Relaxed structures from a DFT study of interstitial O in amorphous In-Ga oxide (In:Ga = 1:1)

They can include metastable forms and reference structures, such as a clean host or a free molecule. Learned potentials proposed many of the starting structures, and made any amorphous part.

A periodic cell (Ga36In36O109), relaxed in r2SCAN:
181
Lattice="13.2648 0 0 0 13.2648 0 0 0 13.2648" pbc="T T T"
In 3.82 0.252 0.044
Ga 10.221 4.767 0.006
Ga 6.932 3.273 0.306
In 3.271 3.381 0.329
O 8.092 4.741 0.327
O 1.145 3.724 0.504
O 8.008 1.839 0.644
O 7.67 12.022 0.716
Ga 7.08 6.219 0.793
In 7.584 9.78 0.846
In 12.604 2.527 0.884
O 11.886 8.285 0.907
O 9.637 10.036 0.853
O 8.152 7.731 0.967
O 10.488 3.021 1.134
O 5.306 3.254 1.109
Ga 10.507 11.644 1.175
In 4.184 10.048 1.34
O 2.86 1.49 1.426
O 3.289 5.218 1.413
O 4.507 12.083 1.367
In 0.617 8.478 1.499
O 10.122 0.117 1.643
O 4.064 8.028 1.551
O 1.88 10.21 1.624
In 0.769 12.192 1.556
O 10.37 5.575 1.783
Ga 6.273 12.211 1.913
O 13.096 0.793 1.997
In 10.125 7.719 1.964
O 12.03 11.486 2.338
In 1.34 4.8 2.439
O 6.386 5.853 2.486
O 0.661 6.717 2.528
In 8.453 1.139 2.553
O 6.575 10.489 2.571
O 12.624 3.737 2.748
O 6.511 0.496 2.815
Ga 10.555 3.975 2.811
In 4.838 4.269 2.877
Ga 2.512 1.684 3.198
In 11.467 0.241 3.329
O 2.8 3.491 3.316
O 10.494 9.412 3.317
O 9.124 2.838 3.522
O 1.601 12.22 3.507
In 4.228 7.603 3.563
O 4.166 9.891 3.578
O 0.214 9.237 3.652
O 8.996 7.375 3.828
Ga 7.245 6.697 3.875
In 2.135 10.191 3.893
Ga 12.023 10.339 3.89
O 9.307 13.078 4.12
O 5.876 3.021 4.324
O 4.249 5.633 4.33
O 3.59 0.887 4.436
O 6.109 8.014 4.395
O 1.055 1.659 4.589
In 0.39 7.171 4.561
O 2.43 7.927 4.619
In 6.05 10.168 4.614
In 5.617 0.934 4.652
O 11.444 1.737 4.735
O 10.778 4.251 4.737
O 1.11 5.131 4.745
In 12.85 3.354 4.839
Ga 9.636 9.054 4.878
O 12.395 12.096 4.853
Ga 0.714 13.072 4.87
O 7.719 5.443 5.143
O 8.738 0.711 5.188
Ga 9.743 2.439 5.314
In 9.847 6.012 5.336
O 11.748 6.992 5.286
O 6.184 12.26 5.271
Ga 2.862 5.171 5.44
O 8.186 10.117 5.415
Ga 6.802 3.938 5.604
O 11.381 9.805 5.692
O 2.288 10.116 5.976
In 8.092 12.149 6.141
In 2.662 1.603 6.227
O 7.98 2.767 6.384
O 9.53 7.963 6.445
O 1.665 13.034 6.447
Ga 2.57 8.301 6.515
O 2.674 3.695 6.557
O 3.364 6.522 6.731
O 5.875 9.46 6.721
O 4.69 1.539 6.858
O 12.87 3.893 6.945
O 0.817 7.726 6.906
In 11.721 11.421 6.926
O 5.638 4.409 7.024
In 11.633 8.049 7.084
Ga 2.171 11.435 7.19
O 12.156 0.141 7.321
O 10.313 2.408 7.258
O 9.928 5.269 7.281
In 7.78 8.809 7.262
O 9.809 12.262 7.285
In 5.198 6.385 7.624
O 3.903 11.709 7.742
Ga 1.243 3.752 7.799
Ga 11.177 3.991 7.754
O 7.184 6.862 7.859
Ga 4.993 3.018 8.005
Ga 4.841 10.151 8.014
O 6.963 12.207 7.999
Ga 10.52 0.691 8.096
O 3.501 8.839 8.095
O 0.545 11.205 8.052
In 5.252 0.002 8.211
O 1.508 1.974 8.223
Ga 8.142 2.411 8.223
Ga 8.592 5.781 8.492
Ga 0.834 6.794 8.524
O 11.504 9.688 8.514
O 12.285 6.782 8.61
O 8.393 10.053 8.746
In 0.191 0.176 8.856
O 8.827 0.83 8.927
O 6.376 2.089 8.866
O 1.747 5.213 8.855
O 8.35 4.03 9.166
Ga 8.332 12.106 9.269
O 3.867 3.433 9.435
O 11.398 4.215 9.541
O 9.584 7.016 9.454
Ga 9.982 9.868 9.61
O 11.599 1.04 9.721
O 4.779 6.103 9.666
In 0.057 9.987 9.704
O 4.232 0.681 9.803
O 1.421 7.994 9.825
O 5.082 10.126 9.853
Ga 3.273 5.095 10.049
O 10.032 11.695 9.962
O 1.701 0.068 10.194
In 2.466 1.949 10.232
In 3.285 9.024 10.223
In 11.366 6.145 10.382
O 12.867 11.886 10.613
O 7.535 5.911 10.849
O 1.875 10.396 10.831
In 5.507 1.807 10.918
In 11.794 2.772 10.946
O 0.723 3.003 10.907
O 7.34 11.66 10.907
Ga 8.113 4.17 11.036
Ga 8.738 7.392 11.115
O 7.05 8.333 11.062
O 0.053 5.992 11.201
Ga 5.828 6.864 11.164
O 12.534 8.775 11.241
O 9.694 9.043 11.229
Ga 6.364 10.069 11.178
In 11.079 12.858 11.345
Ga 1.308 12.039 11.402
Ga 0.681 7.649 11.555
O 4.189 7.824 11.562
O 6.668 3.257 11.714
O 9.616 3.399 11.844
O 2.694 5.011 11.801
O 9.136 0.365 11.979
O 3.61 2.021 12.058
Ga 0.71 4.479 12.056
O 10.093 6.306 12.079
O 5.823 0.386 12.424
Ga 7.504 12.862 12.365
O 11.558 1.369 12.544
O 12.081 4.152 12.623
In 11.141 9.447 12.64
O 5.655 6.166 12.898
O 11.53 11.505 12.908
Ga 9.697 1.813 13.047
O 5.826 10.018 12.977
O 1.64 7.738 13.061
O 1.875 12.547 13.05
In 3.563 6.73 13.246

A periodic cell (Ga36In36O109), relaxed in HSE06:
181
Lattice="13.2648 0 0 0 13.2648 0 0 0 13.2648" pbc="T T T"
In 3.813 0.25 0.047
Ga 6.93 3.284 0.309
In 3.261 3.375 0.344
O 8.079 4.75 0.339
O 1.136 3.72 0.495
O 8.014 1.858 0.65
O 7.658 12.016 0.708
Ga 7.078 6.227 0.812
In 12.598 2.527 0.877
O 11.872 8.298 0.917
In 7.581 9.777 0.867
O 9.627 10.034 0.858
O 8.148 7.737 1.007
O 10.494 3.021 1.13
O 5.304 3.276 1.112
Ga 10.51 11.634 1.172
O 4.516 12.076 1.349
O 2.876 1.485 1.431
O 3.274 5.219 1.385
In 4.184 10.051 1.37
In 0.606 8.474 1.5
O 4.052 8.038 1.571
O 1.873 10.197 1.639
In 0.78 12.184 1.567
O 10.125 0.096 1.651
O 10.372 5.574 1.771
Ga 6.275 12.213 1.907
O 13.087 0.779 1.967
In 10.121 7.714 1.974
O 12.041 11.473 2.326
In 1.337 4.809 2.421
In 8.47 1.139 2.537
O 6.394 5.849 2.504
O 0.662 6.722 2.532
O 6.566 10.496 2.577
O 12.641 3.736 2.734
O 6.535 0.488 2.817
Ga 10.556 3.974 2.802
In 4.842 4.274 2.878
Ga 2.521 1.701 3.199
In 11.477 0.238 3.31
O 2.8 3.503 3.275
O 10.502 9.396 3.33
O 9.135 2.821 3.528
O 1.607 12.205 3.506
In 4.229 7.614 3.576
O 4.164 9.897 3.597
O 0.217 9.236 3.661
O 9.004 7.365 3.844
Ga 7.248 6.693 3.894
In 2.132 10.18 3.905
Ga 12.027 10.337 3.886
O 9.329 13.108 4.102
O 5.875 3.016 4.332
O 4.228 5.639 4.303
O 3.6 0.916 4.439
O 6.111 8.02 4.389
In 5.619 0.928 4.632
O 1.066 1.657 4.574
In 0.393 7.169 4.559
O 2.431 7.925 4.63
In 6.059 10.173 4.618
O 11.463 1.746 4.697
O 10.792 4.267 4.706
O 1.115 5.138 4.733
In 12.853 3.357 4.818
O 12.401 12.107 4.837
Ga 9.642 9.058 4.89
Ga 0.725 13.072 4.858
O 8.801 0.661 5.195
O 7.726 5.433 5.151
Ga 9.758 2.407 5.305
In 9.867 6.013 5.33
O 11.762 7.005 5.306
O 6.203 12.271 5.265
Ga 2.86 5.184 5.435
O 8.194 10.124 5.421
Ga 6.817 3.921 5.609
O 11.387 9.819 5.696
O 2.286 10.11 5.983
In 2.662 1.603 6.229
In 8.086 12.146 6.169
O 7.984 2.747 6.393
O 1.684 13.03 6.425
O 2.663 3.694 6.534
O 9.537 7.97 6.452
Ga 2.571 8.292 6.525
O 3.401 6.523 6.718
O 5.897 9.495 6.731
O 4.671 1.525 6.884
O 12.876 3.888 6.922
O 0.829 7.712 6.92
In 11.721 11.429 6.919
O 5.645 4.381 7.032
In 11.637 8.062 7.09
O 10.343 2.392 7.222
Ga 2.17 11.436 7.188
O 12.16 0.125 7.341
O 9.936 5.249 7.261
In 7.782 8.804 7.264
O 9.814 12.258 7.291
In 5.207 6.339 7.644
Ga 11.186 3.971 7.731
Ga 1.246 3.753 7.782
O 7.182 6.853 7.84
O 3.9 11.697 7.754
Ga 4.986 3 8.018
Ga 4.834 10.137 8.022
O 6.962 12.244 8.012
Ga 10.519 0.691 8.091
O 3.499 8.834 8.103
O 0.553 11.22 8.063
O 1.506 1.979 8.218
Ga 8.114 2.403 8.231
In 5.228 13.256 8.226
Ga 8.595 5.763 8.455
Ga 0.823 6.803 8.542
O 11.515 9.7 8.517
O 12.276 6.811 8.626
O 8.404 10.054 8.729
O 1.738 5.219 8.841
In 0.181 0.177 8.876
O 8.832 0.839 8.918
O 6.364 2.088 8.889
O 8.339 4.03 9.159
Ga 8.324 12.11 9.279
O 3.847 3.442 9.424
O 9.573 6.97 9.444
O 11.405 4.191 9.521
Ga 9.986 9.882 9.603
O 11.595 1.039 9.722
O 4.771 6.1 9.674
In 0.057 10.016 9.718
O 4.227 0.7 9.807
O 1.417 7.995 9.842
O 5.078 10.112 9.86
Ga 3.258 5.1 10.047
O 10.016 11.699 9.977
O 1.682 0.101 10.214
In 2.465 1.963 10.231
In 3.277 9.025 10.226
In 11.351 6.107 10.365
O 12.871 11.908 10.624
O 1.891 10.424 10.799
In 5.495 1.805 10.937
In 11.812 2.767 10.938
O 0.723 3.012 10.897
O 7.515 5.909 10.87
O 7.328 11.653 10.909
Ga 8.096 4.174 11.029
Ga 8.735 7.377 11.091
O 7.051 8.331 11.059
O 0.023 6.002 11.214
Ga 5.822 6.871 11.179
O 9.723 9.012 11.199
Ga 6.356 10.06 11.19
O 12.573 8.841 11.28
In 11.066 12.865 11.349
Ga 1.317 12.05 11.403
Ga 0.667 7.653 11.562
O 4.172 7.819 11.557
O 6.667 3.247 11.718
O 9.6 3.416 11.842
O 2.671 5.02 11.786
O 9.12 0.373 11.978
Ga 0.711 4.484 12.048
O 3.602 2.025 12.067
O 10.091 6.293 12.056
O 5.811 0.378 12.419
Ga 7.496 12.854 12.362
O 11.54 1.379 12.53
O 12.077 4.137 12.609
In 11.124 9.441 12.641
O 5.651 6.205 12.921
O 11.489 11.495 12.887
Ga 9.684 1.835 13.021
O 5.838 9.999 12.991
O 1.626 7.733 13.069
O 1.881 12.529 13.06
Ga 10.222 4.77 13.261
In 3.558 6.749 13.257

A periodic cell (Ga36In36O109, charge -1, net moment 1 μB), relaxed in r2SCAN:
181
Lattice="13.2648 0 0 0 13.2648 0 0 0 13.2648" pbc="T T T"
In 3.795 0.274 0.179
In 3.318 3.401 0.248
Ga 6.934 3.195 0.307
O 8.044 4.707 0.267
O 1.202 3.747 0.391
O 8.098 1.889 0.812
Ga 7.037 6.171 0.758
O 7.662 11.965 0.769
In 12.711 2.541 0.899
O 8.073 7.697 0.927
O 11.854 8.246 0.88
In 7.515 9.766 0.851
O 9.594 9.874 0.914
O 5.31 3.24 1.101
Ga 10.457 11.49 1.306
O 10.617 2.748 1.382
O 3.323 5.189 1.406
In 4.14 10.006 1.398
O 2.826 1.591 1.478
In 0.575 8.451 1.517
O 4.43 12.047 1.472
O 4.001 7.974 1.602
O 1.873 10.143 1.65
In 0.815 12.097 1.589
O 10.289 5.524 1.658
O 13.143 0.706 1.908
In 10.058 7.752 1.908
Ga 6.229 12.208 1.903
O 9.946 13.053 2.125
O 12.115 11.378 2.287
In 1.448 4.823 2.433
O 6.411 5.818 2.482
O 0.674 6.713 2.556
O 6.543 10.478 2.59
In 8.392 1.139 2.732
O 13.069 3.588 2.706
O 6.43 0.5 2.802
Ga 10.284 3.966 2.762
In 4.882 4.245 2.883
In 11.602 0.283 3.261
Ga 2.472 1.776 3.251
O 10.508 9.453 3.327
O 2.889 3.551 3.476
In 4.26 7.587 3.606
O 4.164 9.844 3.622
O 1.596 12.129 3.557
O 8.934 2.978 3.664
O 0.209 9.21 3.704
O 9.013 7.376 3.773
Ga 7.265 6.674 3.869
Ga 12.048 10.349 3.912
In 2.137 10.119 3.952
O 5.891 2.98 4.319
O 3.527 0.871 4.44
O 11 4.51 4.379
O 4.338 5.629 4.358
O 6.16 8.006 4.413
O 1.026 1.627 4.619
O 11.372 1.829 4.568
In 0.4 7.152 4.603
O 2.45 7.915 4.642
In 6.046 10.179 4.626
O 8.875 0.505 4.747
In 5.546 0.901 4.656
In 12.835 3.407 4.761
O 1.145 5.161 4.783
O 12.367 12.144 4.822
Ga 9.625 9.08 4.859
Ga 0.749 13.037 4.899
O 7.768 5.422 5.133
O 6.159 12.247 5.233
Ga 9.623 2.162 5.293
In 9.92 6.021 5.266
O 11.761 7.083 5.343
Ga 2.906 5.1 5.392
O 8.202 10.174 5.381
Ga 6.865 3.89 5.561
O 11.363 9.873 5.719
O 2.32 10.084 6.037
In 8.153 12.256 5.989
In 2.658 1.573 6.263
O 7.959 2.643 6.376
O 9.506 7.968 6.395
Ga 2.602 8.255 6.54
O 1.698 12.986 6.473
O 2.711 3.667 6.564
O 3.387 6.476 6.721
O 5.852 9.463 6.723
O 4.692 1.487 6.858
O 12.897 3.919 6.896
O 0.836 7.743 6.913
O 5.706 4.341 7.011
In 11.697 11.486 6.95
O 10.428 2.425 7.069
In 11.575 8.147 7.112
O 9.933 5.234 7.197
In 7.763 8.804 7.221
Ga 2.194 11.403 7.246
O 9.847 12.459 7.227
O 12.259 0.186 7.285
In 5.223 6.31 7.579
Ga 11.208 3.993 7.692
Ga 1.262 3.752 7.773
O 7.186 6.836 7.809
O 3.933 11.674 7.795
O 7.122 12.434 7.822
Ga 10.635 0.816 8.035
Ga 4.966 2.982 7.999
O 3.514 8.783 8.141
Ga 4.838 10.095 8.06
O 0.553 11.217 8.108
O 1.503 1.968 8.219
Ga 8.051 2.474 8.224
In 5.312 13.228 8.24
Ga 8.597 5.757 8.405
Ga 0.808 6.816 8.509
O 11.41 9.8 8.547
O 12.256 6.847 8.589
O 8.277 10.061 8.682
O 1.704 5.233 8.832
In 0.234 0.197 8.871
O 9.002 1.091 8.936
O 6.351 2.107 8.882
O 8.36 4.055 9.162
Ga 8.346 12.575 9.216
O 3.776 3.457 9.338
O 9.546 6.977 9.399
O 11.379 4.201 9.497
O 4.79 6.06 9.629
Ga 9.804 10.03 9.601
O 11.655 1.057 9.707
In 13.248 10.015 9.742
O 4.21 0.705 9.751
O 1.377 7.999 9.835
O 5.032 10.159 9.917
O 9.907 11.851 9.934
Ga 3.251 5.104 9.992
In 2.513 1.957 10.243
In 3.226 9.024 10.246
O 1.68 0.094 10.266
In 11.337 6.153 10.311
O 7.006 13.051 10.443
O 12.827 11.89 10.703
In 11.814 2.783 10.943
O 0.722 3.029 10.855
O 7.518 5.857 10.889
O 1.824 10.397 10.86
In 5.64 1.495 10.975
Ga 8.689 7.389 11.04
O 6.973 8.232 11.045
Ga 8.083 4.124 11.052
Ga 5.788 6.76 11.144
O 0.007 5.984 11.176
O 9.648 9.047 11.155
O 12.495 8.767 11.25
Ga 6.212 9.893 11.297
O 7.567 11.134 11.399
Ga 1.293 12.047 11.449
In 11.044 12.883 11.391
O 4.163 7.79 11.531
Ga 0.638 7.638 11.557
O 6.724 3.079 11.71
O 2.7 5.036 11.749
O 9.636 3.423 11.897
Ga 0.734 4.496 12.006
O 10.098 6.385 12.016
O 3.65 1.969 12.059
O 9.184 0.35 12.18
Ga 7.509 12.794 12.376
O 11.589 1.399 12.555
In 11.062 9.412 12.61
O 5.811 0.353 12.741
O 12.045 4.164 12.654
O 5.586 6.096 12.886
O 11.323 11.473 12.936
Ga 9.735 1.862 13.132
Ga 10.256 4.872 13.149
O 1.599 7.708 13.063
O 5.668 9.853 13.087
O 1.891 12.521 13.096
In 3.538 6.741 13.248

A periodic cell (Ga36In36O109, charge -1, net moment 1 μB), relaxed in HSE06:
181
Lattice="13.2648 0 0 0 13.2648 0 0 0 13.2648" pbc="T T T"
In 3.789 0.27 0.182
O 7.995 4.706 0.241
Ga 6.921 3.18 0.318
In 3.304 3.383 0.271
O 1.196 3.736 0.374
O 8.114 1.906 0.839
Ga 7.019 6.167 0.765
O 7.651 11.948 0.762
In 12.723 2.537 0.898
O 11.833 8.249 0.885
In 7.505 9.752 0.889
O 9.58 9.857 0.926
O 8.057 7.691 0.965
O 5.299 3.245 1.114
Ga 10.454 11.468 1.321
O 10.645 2.712 1.399
O 3.304 5.187 1.379
In 4.124 10.001 1.404
O 4.433 12.03 1.448
O 2.825 1.573 1.48
In 0.56 8.438 1.517
O 10.27 5.503 1.628
O 3.995 7.976 1.609
In 0.823 12.08 1.592
O 1.863 10.122 1.652
O 13.132 0.683 1.88
In 10.045 7.751 1.909
Ga 6.223 12.2 1.893
O 9.939 13.004 2.189
O 12.13 11.352 2.264
In 1.458 4.834 2.436
O 6.416 5.805 2.493
O 0.668 6.713 2.562
O 6.55 10.49 2.609
In 8.398 1.119 2.744
O 13.122 3.562 2.705
Ga 10.265 3.953 2.744
O 6.442 0.479 2.806
In 4.888 4.239 2.893
In 11.619 0.287 3.245
Ga 2.476 1.785 3.25
O 10.514 9.452 3.336
O 2.899 3.552 3.439
O 1.608 12.109 3.546
In 4.264 7.594 3.606
O 4.165 9.846 3.621
O 8.939 2.959 3.661
O 0.216 9.206 3.71
O 9.027 7.365 3.774
Ga 7.273 6.672 3.869
Ga 12.057 10.347 3.903
In 2.14 10.105 3.957
O 5.896 2.971 4.333
O 11.009 4.526 4.336
O 4.318 5.634 4.333
O 3.538 0.894 4.441
O 6.164 8.011 4.391
O 11.363 1.825 4.545
In 5.55 0.89 4.643
O 1.032 1.614 4.603
In 0.406 7.151 4.605
O 2.458 7.917 4.648
In 6.046 10.182 4.631
In 12.822 3.4 4.74
O 8.818 0.516 4.778
O 1.158 5.172 4.774
O 12.38 12.151 4.795
Ga 9.63 9.092 4.864
Ga 0.77 13.026 4.883
O 7.777 5.418 5.125
Ga 9.616 2.146 5.295
In 9.94 6.02 5.26
O 6.158 12.248 5.251
Ga 2.909 5.125 5.4
O 11.778 7.08 5.365
O 8.205 10.178 5.385
Ga 6.873 3.889 5.566
O 11.376 9.882 5.721
O 2.322 10.085 6.037
In 8.141 12.251 6.019
In 2.656 1.575 6.257
O 7.983 2.681 6.402
O 9.515 7.972 6.386
O 2.699 3.667 6.541
Ga 2.608 8.258 6.545
O 1.719 12.981 6.451
O 3.424 6.487 6.714
O 5.864 9.472 6.728
O 4.675 1.481 6.873
O 12.897 3.908 6.869
O 0.854 7.734 6.916
In 11.697 11.49 6.94
O 10.455 2.403 7.048
O 5.699 4.329 7.012
In 11.573 8.161 7.112
O 9.939 5.217 7.183
In 7.762 8.784 7.209
Ga 2.201 11.405 7.245
O 9.86 12.464 7.207
O 12.266 0.163 7.303
In 5.232 6.279 7.604
Ga 11.212 3.972 7.673
Ga 1.26 3.752 7.754
O 7.189 6.817 7.789
O 3.94 11.669 7.802
O 7.121 12.452 7.855
Ga 10.635 0.807 8.029
Ga 4.96 2.972 8.004
O 3.507 8.795 8.145
Ga 4.841 10.089 8.065
O 0.574 11.234 8.127
O 1.502 1.971 8.209
Ga 8.039 2.493 8.246
In 5.298 13.23 8.24
Ga 8.6 5.739 8.389
Ga 0.804 6.83 8.517
O 11.423 9.822 8.545
O 12.254 6.887 8.6
O 8.29 10.015 8.665
O 1.694 5.239 8.811
In 0.232 0.205 8.881
O 9.006 1.109 8.926
O 6.345 2.113 8.887
O 8.355 4.065 9.19
O 3.76 3.467 9.324
Ga 8.326 12.628 9.257
O 9.542 6.949 9.388
O 11.394 4.181 9.479
O 4.775 6.071 9.639
Ga 9.804 10.049 9.587
O 11.654 1.054 9.704
O 4.216 0.719 9.753
O 1.377 7.997 9.85
In 13.246 10.048 9.756
O 5.029 10.144 9.922
O 9.883 11.867 9.938
Ga 3.234 5.11 9.983
In 2.519 1.967 10.242
In 3.217 9.029 10.243
O 1.663 0.124 10.282
In 11.328 6.124 10.28
O 6.997 13.065 10.484
O 12.828 11.909 10.727
O 0.727 3.042 10.837
O 1.837 10.422 10.833
In 11.84 2.775 10.933
O 7.501 5.874 10.898
In 5.636 1.49 10.987
Ga 8.688 7.394 11.013
Ga 8.065 4.149 11.095
O 6.974 8.243 11.058
O 9.669 9.04 11.13
O 13.243 5.993 11.185
Ga 5.777 6.779 11.158
O 12.531 8.831 11.288
Ga 6.194 9.89 11.313
O 7.54 11.155 11.384
Ga 1.303 12.058 11.449
In 11.033 12.888 11.399
O 4.15 7.808 11.536
Ga 0.623 7.641 11.559
O 6.726 3.06 11.719
O 2.677 5.054 11.73
O 9.632 3.445 11.917
Ga 0.744 4.503 11.992
O 10.105 6.38 11.983
O 3.638 1.973 12.066
O 9.182 0.366 12.197
Ga 7.506 12.811 12.394
O 11.587 1.409 12.538
O 12.051 4.151 12.643
In 11.046 9.409 12.61
O 5.801 0.368 12.761
O 5.569 6.131 12.896
O 11.262 11.465 12.928
Ga 9.739 1.885 13.131
Ga 10.296 4.887 13.119
O 1.579 7.696 13.069
O 5.679 9.85 13.107
O 1.899 12.5 13.102
In 3.525 6.751 13.25

A periodic cell (Ga36In36O109, charge -2), relaxed in r2SCAN:
181
Lattice="13.2648 0 0 0 13.2648 0 0 0 13.2648" pbc="T T T"
In 3.562 6.755 0.002
In 3.773 0.266 0.189
In 3.314 3.404 0.224
Ga 6.938 3.231 0.295
O 8.066 4.727 0.289
O 1.189 3.753 0.383
Ga 7.075 6.223 0.749
In 7.536 9.904 0.679
O 8.091 1.915 0.793
In 12.683 2.56 0.877
O 8.079 7.771 0.88
O 11.853 8.267 0.89
O 9.624 9.94 0.942
O 7.702 12.143 0.914
O 5.312 3.259 1.086
O 10.567 2.981 1.216
Ga 10.479 11.557 1.28
O 3.317 5.182 1.396
In 4.176 10 1.429
O 2.825 1.613 1.485
In 0.58 8.454 1.512
O 4.358 12.066 1.538
In 0.811 12.107 1.593
O 10.261 5.597 1.688
O 3.924 7.968 1.652
O 1.854 10.155 1.663
O 13.145 0.732 1.902
In 10.03 7.801 1.899
Ga 6.166 12.245 1.906
O 10.037 13.182 2.025
O 12.101 11.417 2.324
In 1.432 4.827 2.409
O 6.418 5.852 2.465
O 6.468 10.462 2.506
O 0.661 6.716 2.558
In 8.363 1.063 2.673
O 13.045 3.596 2.691
Ga 10.237 4.013 2.749
O 6.38 0.529 2.835
In 4.878 4.266 2.86
In 11.636 0.272 3.286
Ga 2.471 1.794 3.256
O 10.52 9.446 3.346
O 2.875 3.575 3.484
O 8.947 2.918 3.601
In 4.255 7.599 3.64
O 1.596 12.139 3.563
O 0.208 9.214 3.717
O 4.159 9.843 3.663
O 8.999 7.402 3.787
Ga 7.261 6.687 3.868
Ga 12.048 10.349 3.927
In 2.132 10.125 3.958
O 5.863 3.002 4.309
O 10.967 4.494 4.381
O 4.342 5.632 4.357
O 6.16 8.011 4.44
O 3.518 0.889 4.452
O 1.021 1.633 4.624
O 11.389 1.828 4.568
In 0.393 7.16 4.605
In 6.07 10.196 4.589
O 8.921 0.451 4.696
In 5.537 0.921 4.689
In 12.83 3.418 4.749
O 2.434 7.915 4.66
O 1.125 5.164 4.775
O 12.391 12.138 4.85
Ga 9.626 9.084 4.869
Ga 0.769 13.042 4.917
O 7.775 5.406 5.102
Ga 9.622 2.136 5.24
O 6.176 12.257 5.247
In 9.919 6.035 5.255
Ga 2.894 5.091 5.365
O 11.765 7.073 5.369
O 8.208 10.185 5.377
Ga 6.857 3.888 5.544
O 11.369 9.871 5.734
O 2.322 10.084 6.049
In 8.169 12.264 6.005
In 2.658 1.585 6.278
O 7.944 2.599 6.316
O 9.506 7.975 6.407
O 1.725 12.985 6.483
O 2.692 3.676 6.551
Ga 2.598 8.255 6.559
O 3.382 6.472 6.709
O 5.862 9.493 6.711
O 4.7 1.481 6.857
O 12.89 3.916 6.886
O 0.832 7.748 6.937
O 10.405 2.416 7.042
O 5.714 4.325 7.004
In 11.732 11.483 6.963
In 11.57 8.15 7.134
O 9.928 5.228 7.174
In 7.75 8.798 7.221
O 9.886 12.461 7.203
O 12.286 0.2 7.283
Ga 2.211 11.402 7.262
In 5.216 6.291 7.562
Ga 11.194 3.981 7.667
Ga 1.255 3.761 7.774
O 7.181 6.818 7.769
O 3.945 11.665 7.828
O 7.158 12.45 7.848
Ga 10.643 0.809 8.011
Ga 4.986 2.97 8.015
Ga 4.866 10.089 8.075
O 0.556 11.211 8.101
O 1.501 1.976 8.214
Ga 8.06 2.46 8.168
O 3.54 8.775 8.153
In 5.332 13.224 8.253
Ga 8.588 5.747 8.382
Ga 0.796 6.827 8.539
O 12.245 6.877 8.633
O 11.401 9.816 8.56
O 1.698 5.243 8.831
O 8.219 9.982 8.752
In 0.239 0.212 8.882
O 9.024 1.111 8.93
O 6.377 2.098 8.861
O 8.361 4.035 9.108
O 3.753 3.462 9.3
Ga 8.308 12.661 9.303
O 9.54 6.927 9.399
O 11.39 4.185 9.468
O 4.818 6.004 9.605
Ga 9.777 10.015 9.616
O 4.232 0.741 9.739
O 11.646 1.045 9.703
In 13.259 10.015 9.742
O 1.387 8.029 9.838
O 5.091 10.142 9.93
Ga 3.253 5.104 9.987
O 9.845 11.834 9.961
In 2.536 1.963 10.247
O 1.705 0.097 10.254
In 11.326 6.112 10.337
In 3.258 9.043 10.266
O 6.988 13.023 10.517
O 12.836 11.913 10.67
O 0.72 3.014 10.839
O 1.857 10.428 10.835
In 11.799 2.774 10.931
O 7.513 5.803 10.872
In 5.702 1.408 11.007
Ga 8.079 4.072 10.991
Ga 8.692 7.343 11.047
O 6.971 8.173 11.03
O 0.029 6.002 11.148
Ga 5.792 6.714 11.13
O 9.75 8.947 11.117
O 12.566 8.841 11.318
Ga 6.266 9.862 11.323
Ga 1.297 12.059 11.441
In 11.043 12.87 11.383
O 4.123 7.69 11.475
Ga 0.657 7.649 11.562
O 6.708 3.073 11.702
O 2.702 4.999 11.74
O 9.615 3.377 11.841
O 7.703 10.805 11.912
Ga 0.725 4.491 11.983
O 10.078 6.313 12.025
O 3.655 1.955 12.063
O 9.184 0.287 12.182
Ga 7.505 12.647 12.354
O 11.572 1.398 12.561
O 12.055 4.177 12.586
In 11.059 9.434 12.623
O 5.771 0.248 12.776
O 5.606 6.106 12.898
O 11.397 11.49 12.939
Ga 9.696 1.833 13.087
O 1.611 7.69 13.073
O 5.532 9.792 13.072
O 1.86 12.54 13.093
Ga 10.218 4.8 13.201
